Relaxed structures from a DFT study of OH adsorbed on Rh(111) precovered with 6.0 CO per nm²

They can include metastable forms and reference structures, such as a clean host or a free molecule. Learned potentials proposed many of the starting structures, and made any amorphous part.

A slab (C6HO7Rh64), relaxed in rev-vdW-DF2 with the first 32 atoms held:
78
Lattice="10.7803 0 0 -5.3901 9.336 0 0 0 22.5" pbc="T T F"
Rh 0 1.556 6
Rh 2.695 1.556 6
Rh 5.39 1.556 6
Rh 8.085 1.556 6
Rh -1.347 3.89 6
Rh 1.347 3.89 6
Rh 4.043 3.89 6
Rh 6.738 3.89 6
Rh -2.695 6.224 6
Rh 0 6.224 6
Rh 2.695 6.224 6
Rh 5.39 6.224 6
Rh -4.043 8.558 6
Rh -1.348 8.558 6
Rh 1.348 8.558 6
Rh 4.043 8.558 6
Rh 1.347 0.778 8.2
Rh 4.043 0.778 8.2
Rh 6.738 0.778 8.2
Rh 9.433 0.778 8.2
Rh 0 3.112 8.2
Rh 2.695 3.112 8.2
Rh 5.39 3.112 8.2
Rh 8.085 3.112 8.2
Rh -1.347 5.446 8.2
Rh 1.347 5.446 8.2
Rh 4.043 5.446 8.2
Rh 6.738 5.446 8.2
Rh -2.695 7.78 8.2
Rh 0 7.78 8.2
Rh 2.695 7.78 8.2
Rh 5.39 7.78 8.2
Rh 1.351 2.331 10.348
Rh 4.043 6.995 10.344
Rh 6.738 6.994 10.349
Rh -0.005 0.03 10.399
Rh 2.694 0.006 10.364
Rh 5.386 0.005 10.373
Rh 8.075 0.005 10.366
Rh 4.049 2.336 10.364
Rh 6.727 2.336 10.363
Rh 9.427 2.331 10.351
Rh -2.677 4.66 10.402
Rh -0.003 4.677 10.361
Rh 2.669 4.664 10.401
Rh 5.386 4.669 10.368
Rh -1.346 7.005 10.368
Rh 1.343 7.002 10.368
Rh -0.007 1.55 12.532
Rh 5.378 6.293 12.51
Rh 2.695 1.53 12.578
Rh 8.072 1.527 12.576
Rh 5.379 1.607 12.571
Rh -1.374 3.895 12.62
Rh 1.361 3.9 12.616
Rh -2.736 6.215 12.589
Rh 2.721 6.215 12.589
Rh -0.009 6.27 12.569
Rh -4.057 8.537 12.586
Rh 4.046 8.535 12.587
Rh 4.046 3.897 12.687
Rh 6.718 3.893 12.675
Rh -1.351 8.557 12.673
Rh 1.335 8.555 12.666
C 2.663 0.021 14.008
C 8.105 0.021 14.005
O -0.013 3.059 14.027
C 2.713 4.719 14.039
C 8.051 4.716 14.032
C 5.386 3.101 14.093
C -0.006 7.758 14.08
H -0.026 3.084 15.005
O 2.552 0.09 15.185
O 8.211 0.086 15.182
O -2.63 4.774 15.21
O 2.607 4.779 15.216
O 5.388 2.96 15.263
O -0.006 7.632 15.252

A slab (C6HO7Rh64), relaxed in rev-vdW-DF2 with the first 32 atoms held:
78
Lattice="10.7803 0 0 -5.3901 9.336 0 0 0 22.5" pbc="T T F"
Rh 0 1.556 6
Rh 2.695 1.556 6
Rh 5.39 1.556 6
Rh 8.085 1.556 6
Rh -1.347 3.89 6
Rh 1.347 3.89 6
Rh 4.043 3.89 6
Rh 6.738 3.89 6
Rh -2.695 6.224 6
Rh 0 6.224 6
Rh 2.695 6.224 6
Rh 5.39 6.224 6
Rh -4.043 8.558 6
Rh -1.348 8.558 6
Rh 1.348 8.558 6
Rh 4.043 8.558 6
Rh 1.347 0.778 8.2
Rh 4.043 0.778 8.2
Rh 6.738 0.778 8.2
Rh 9.433 0.778 8.2
Rh 0 3.112 8.2
Rh 2.695 3.112 8.2
Rh 5.39 3.112 8.2
Rh 8.085 3.112 8.2
Rh -1.347 5.446 8.2
Rh 1.347 5.446 8.2
Rh 4.043 5.446 8.2
Rh 6.738 5.446 8.2
Rh -2.695 7.78 8.2
Rh 0 7.78 8.2
Rh 2.695 7.78 8.2
Rh 5.39 7.78 8.2
Rh 1.343 2.341 10.345
Rh 6.734 7.003 10.347
Rh -0.004 0.018 10.4
Rh 2.689 0 10.363
Rh 8.081 0.013 10.369
Rh 4.042 2.332 10.369
Rh 6.725 2.342 10.358
Rh 9.416 2.33 10.367
Rh -2.672 4.66 10.393
Rh -0.006 4.673 10.35
Rh 2.673 4.678 10.411
Rh 5.386 4.669 10.365
Rh -1.351 7.004 10.364
Rh 1.347 7.016 10.361
Rh 4.035 7.001 10.369
Rh 0.002 9.33 10.368
Rh -1.379 3.892 12.542
Rh 1.361 3.887 12.541
Rh 1.369 8.556 12.515
Rh -0.001 1.545 12.616
Rh 5.371 1.521 12.591
Rh 2.713 1.558 12.582
Rh 4.015 3.889 12.595
Rh 6.738 3.892 12.595
Rh -2.711 6.244 12.578
Rh -0.015 6.244 12.586
Rh 5.397 6.221 12.58
Rh -4.078 8.537 12.597
Rh 4.013 8.544 12.593
Rh 8.02 1.558 12.672
Rh 2.657 6.234 12.695
Rh -1.367 8.565 12.672
C 4.012 0.815 14.039
O 0.001 3.163 14.023
C 5.398 4.66 13.954
C -1.343 6.976 14.006
C 5.384 9.267 13.981
C 7.777 1.657 14.5
C 2.505 6.383 14.527
H 0.03 3.085 14.997
O 5.38 4.666 15.142
O 4.004 0.925 15.217
O -1.349 6.847 15.184
O 5.356 9.284 15.169
O 7.659 1.714 15.645
O 2.407 6.452 15.673

A slab (C6HO7Rh64), relaxed in rev-vdW-DF2 with the first 32 atoms held:
78
Lattice="10.7803 0 0 -5.3901 9.336 0 0 0 22.5" pbc="T T F"
Rh 0 1.556 6
Rh 2.695 1.556 6
Rh 5.39 1.556 6
Rh 8.085 1.556 6
Rh -1.347 3.89 6
Rh 1.347 3.89 6
Rh 4.043 3.89 6
Rh 6.738 3.89 6
Rh -2.695 6.224 6
Rh 0 6.224 6
Rh 2.695 6.224 6
Rh 5.39 6.224 6
Rh -4.043 8.558 6
Rh -1.348 8.558 6
Rh 1.348 8.558 6
Rh 4.043 8.558 6
Rh 1.347 0.778 8.2
Rh 4.043 0.778 8.2
Rh 6.738 0.778 8.2
Rh 9.433 0.778 8.2
Rh 0 3.112 8.2
Rh 2.695 3.112 8.2
Rh 5.39 3.112 8.2
Rh 8.085 3.112 8.2
Rh -1.347 5.446 8.2
Rh 1.347 5.446 8.2
Rh 4.043 5.446 8.2
Rh 6.738 5.446 8.2
Rh -2.695 7.78 8.2
Rh 0 7.78 8.2
Rh 2.695 7.78 8.2
Rh 5.39 7.78 8.2
Rh 6.741 2.332 10.348
Rh -1.348 6.995 10.345
Rh 1.347 6.994 10.349
Rh -0.004 0.005 10.373
Rh 2.685 0.006 10.366
Rh 5.385 0.03 10.4
Rh 8.084 0.007 10.364
Rh -1.341 2.337 10.364
Rh 1.337 2.336 10.363
Rh 4.037 2.331 10.351
Rh -0.005 4.67 10.368
Rh 2.713 4.661 10.402
Rh 5.387 4.677 10.361
Rh 8.059 4.664 10.401
Rh 4.044 7.005 10.368
Rh 6.733 7.003 10.368
Rh 5.384 1.55 12.532
Rh -0.012 6.293 12.511
Rh 2.682 1.528 12.576
Rh 8.085 1.531 12.578
Rh -0.01 1.607 12.571
Rh 4.018 3.896 12.62
Rh 6.752 3.9 12.617
Rh -2.669 6.215 12.59
Rh 2.655 6.215 12.589
Rh 5.382 6.271 12.57
Rh -1.344 8.536 12.587
Rh 1.333 8.537 12.587
Rh -1.343 3.898 12.688
Rh 1.328 3.893 12.675
Rh -4.054 8.556 12.665
Rh 4.04 8.558 12.673
C 2.714 0.021 14.005
C 8.054 0.021 14.008
O 5.379 3.06 14.027
C -2.675 4.72 14.039
C 2.663 4.715 14.032
C -0.006 3.1 14.093
C 5.385 7.759 14.079
H 5.367 3.091 15.006
O 2.822 0.087 15.181
O 7.942 0.09 15.184
O 2.762 4.772 15.21
O 7.998 4.78 15.216
O -0.003 2.958 15.263
O 5.385 7.632 15.251

A slab (C6HO7Rh64), relaxed in rev-vdW-DF2 with the first 32 atoms held:
78
Lattice="10.7803 0 0 -5.3901 9.336 0 0 0 22.5" pbc="T T F"
Rh 0 1.556 6
Rh 2.695 1.556 6
Rh 5.39 1.556 6
Rh 8.085 1.556 6
Rh -1.347 3.89 6
Rh 1.347 3.89 6
Rh 4.043 3.89 6
Rh 6.738 3.89 6
Rh -2.695 6.224 6
Rh 0 6.224 6
Rh 2.695 6.224 6
Rh 5.39 6.224 6
Rh -4.043 8.558 6
Rh -1.348 8.558 6
Rh 1.348 8.558 6
Rh 4.043 8.558 6
Rh 1.347 0.778 8.2
Rh 4.043 0.778 8.2
Rh 6.738 0.778 8.2
Rh 9.433 0.778 8.2
Rh 0 3.112 8.2
Rh 2.695 3.112 8.2
Rh 5.39 3.112 8.2
Rh 8.085 3.112 8.2
Rh -1.347 5.446 8.2
Rh 1.347 5.446 8.2
Rh 4.043 5.446 8.2
Rh 6.738 5.446 8.2
Rh -2.695 7.78 8.2
Rh 0 7.78 8.2
Rh 2.695 7.78 8.2
Rh 5.39 7.78 8.2
Rh 0.001 4.67 10.349
Rh 5.394 4.665 10.345
Rh 4.04 7.013 10.348
Rh 5.386 0 10.368
Rh 8.079 0.005 10.365
Rh 10.768 0.018 10.359
Rh 1.34 2.336 10.369
Rh 6.74 2.33 10.369
Rh 9.429 2.339 10.374
Rh 4.033 2.354 10.402
Rh 2.683 4.663 10.36
Rh 8.083 4.661 10.366
Rh -1.346 7.008 10.366
Rh 1.357 6.995 10.402
Rh 6.713 6.997 10.408
Rh -2.691 9.333 10.36
Rh 1.292 3.882 12.507
Rh 5.362 6.242 12.535
Rh 4.073 8.581 12.509
Rh 8.072 1.53 12.582
Rh 2.681 1.565 12.591
Rh -1.336 3.903 12.59
Rh 4.049 3.871 12.621
Rh 6.758 3.903 12.576
Rh 0.016 6.219 12.591
Rh 2.678 6.243 12.63
Rh -1.394 8.542 12.583
Rh -4.065 8.555 12.596
Rh 5.389 1.546 12.667
Rh -0.005 1.557 12.68
Rh -2.695 6.23 12.658
Rh 1.336 8.572 12.67
C 4.006 2.289 14.025
C 8.082 4.64 14.003
O 4.071 5.48 14.04
C 1.287 7.006 14.032
C -2.713 7.805 14.034
C 6.729 0.797 14.083
C -0.033 1.567 14.528
H 4.032 5.479 15.017
O 3.904 2.336 15.204
O 8.066 4.531 15.182
O 1.281 6.903 15.213
O -2.728 7.91 15.211
O 6.855 0.867 15.253
O -0.05 1.568 15.678

A slab (C6HO7Rh64), relaxed in rev-vdW-DF2 with the first 32 atoms held:
78
Lattice="10.7803 0 0 -5.3901 9.336 0 0 0 22.5" pbc="T T F"
Rh 0 1.556 6
Rh 2.695 1.556 6
Rh 5.39 1.556 6
Rh 8.085 1.556 6
Rh -1.347 3.89 6
Rh 1.347 3.89 6
Rh 4.043 3.89 6
Rh 6.738 3.89 6
Rh -2.695 6.224 6
Rh 0 6.224 6
Rh 2.695 6.224 6
Rh 5.39 6.224 6
Rh -4.043 8.558 6
Rh -1.348 8.558 6
Rh 1.348 8.558 6
Rh 4.043 8.558 6
Rh 1.347 0.778 8.2
Rh 4.043 0.778 8.2
Rh 6.738 0.778 8.2
Rh 9.433 0.778 8.2
Rh 0 3.112 8.2
Rh 2.695 3.112 8.2
Rh 5.39 3.112 8.2
Rh 8.085 3.112 8.2
Rh -1.347 5.446 8.2
Rh 1.347 5.446 8.2
Rh 4.043 5.446 8.2
Rh 6.738 5.446 8.2
Rh -2.695 7.78 8.2
Rh 0 7.78 8.2
Rh 2.695 7.78 8.2
Rh 5.39 7.78 8.2
Rh 1.342 2.326 10.349
Rh 4.04 2.328 10.348
Rh 6.738 2.329 10.347
Rh 9.435 2.326 10.349
Rh 2.689 0.001 10.366
Rh 5.387 0.023 10.415
Rh 8.081 0.002 10.365
Rh 10.778 -0.001 10.377
Rh -0.004 4.681 10.354
Rh 2.711 4.666 10.404
Rh 5.384 4.681 10.358
Rh 8.061 4.668 10.405
Rh -1.346 7.006 10.361
Rh 1.346 7.004 10.363
Rh 4.043 7.01 10.363
Rh 6.734 7.006 10.363
Rh -0.012 1.625 12.517
Rh 5.38 1.587 12.529
Rh 2.655 1.539 12.57
Rh 8.108 1.537 12.572
Rh -1.326 3.879 12.59
Rh 1.312 3.879 12.589
Rh 4.015 3.898 12.624
Rh 6.751 3.896 12.619
Rh -2.695 6.211 12.591
Rh 2.683 6.213 12.595
Rh -0.006 6.254 12.574
Rh 5.382 6.279 12.564
Rh -4.054 8.562 12.676
Rh -1.356 8.558 12.667
Rh 1.34 8.559 12.66
Rh 4.037 8.561 12.686
O 5.378 3.07 14.038
C -2.638 4.697 13.983
C 2.616 4.698 13.986
C 2.687 0.043 14.053
C 8.084 0.045 14.055
C -0.019 7.743 14.075
C 5.385 7.756 14.087
H 5.375 3.072 15.017
O 2.702 0.19 15.225
O 8.057 0.189 15.227
O -2.638 4.69 15.168
O 2.615 4.689 15.171
O -0.012 7.63 15.247
O 5.387 7.618 15.257
